Relaxed structures: P63mc GaN(10-10) on C2/c ZnSiO3(100)

3 cells of GaN(10-10) on 1 of ZnSiO3(100), with [0001] along [001]; the film is strained by +1.9% and −4.6% in the plane and +1.1% along its normal. The learned potential PET-MAD placed the film on the substrate, for up to three pairs of terminations. DFT then relaxed up to 6 Å on each side of the interface, with the rest of the substrate held and the rest of the film rigid, and the same atoms of each slab alone.

The slab of C2/c ZnSiO3(100) alone (48 O, 16 Si and 16 Zn atoms), relaxed in r2SCAN+rVV10:
80
Lattice="5.2836 0 0 0 9.1084 0 0 0 30.24" pbc="T T F"
Zn 5.172 0.915 6.742
O 3.457 6.562 7.034
O 0.855 2.437 7.073
Zn 0.038 6.565 7.074
O 3.376 0.818 7.218
O 1.326 5.003 7.32
O 0.697 8.326 7.274
O 4.047 4.088 7.36
Si 0.297 3.71 7.801
Si 2.955 5.248 7.773
Si 3.31 0.793 8.798
Si 0.705 8.4 8.913
O 4.833 0.364 9.367
O 0.362 3.775 9.438
O 2.956 5.303 9.414
O 2.199 8.814 9.378
O 0.28 6.927 9.47
O 2.929 2.171 9.563
Zn 3.976 6.663 10.543
Zn 1.35 2.385 10.572
Zn 3.999 3.555 10.574
Zn 1.368 5.464 10.612
O 5.099 2.204 11.69
O 2.351 3.783 11.706
O 4.993 5.326 11.706
O 2.457 6.904 11.69
O 3.324 0.255 11.877
O 0.682 8.853 11.877
Si 4.79 0.774 12.369
Si 2.149 8.335 12.369
Si 2.346 3.781 13.338
Si 4.987 5.328 13.338
O 3.812 4.299 13.83
O 1.171 4.809 13.83
O 4.785 0.771 14.001
O 2.037 2.35 14.017
O 4.679 6.758 14.017
O 2.143 8.337 14.001
Zn 3.119 0.946 15.12
Zn 0.477 2.155 15.12
Zn 3.119 6.954 15.12
Zn 0.477 8.162 15.12
O 1.452 0.771 16.24
O 4.2 2.35 16.223
O 1.559 6.758 16.223
O 4.094 8.337 16.24
O 2.425 4.299 16.41
O 5.067 4.809 16.41
Si 3.892 3.781 16.903
Si 1.25 5.328 16.903
Si 1.447 0.774 17.871
Si 4.089 8.335 17.871
O 2.913 0.255 18.364
O 0.272 8.853 18.364
O 3.904 3.77 18.542
O 1.261 5.308 18.534
O 3.778 6.89 18.519
O 1.152 2.206 18.559
Zn 2.235 3.636 19.616
Zn 4.886 5.548 19.649
Zn 4.913 2.437 19.704
Zn 2.254 6.716 19.659
O 0.671 6.935 20.664
O 3.325 2.169 20.778
O 0.65 3.804 20.823
O 3.244 5.337 20.801
O 1.389 0.299 20.867
O 4.035 8.723 20.873
Si 2.888 0.697 21.33
Si 0.284 8.307 21.434
Si 3.307 5.389 22.436
Si 0.652 3.854 22.461
O 2.28 4.098 22.913
O 4.841 5.013 22.879
O 2.902 0.771 22.969
O 0.22 8.283 23.016
Zn 3.571 2.535 23.142
O 0.149 2.537 23.194
O 2.749 6.658 23.177
Zn 3.712 8.182 23.497
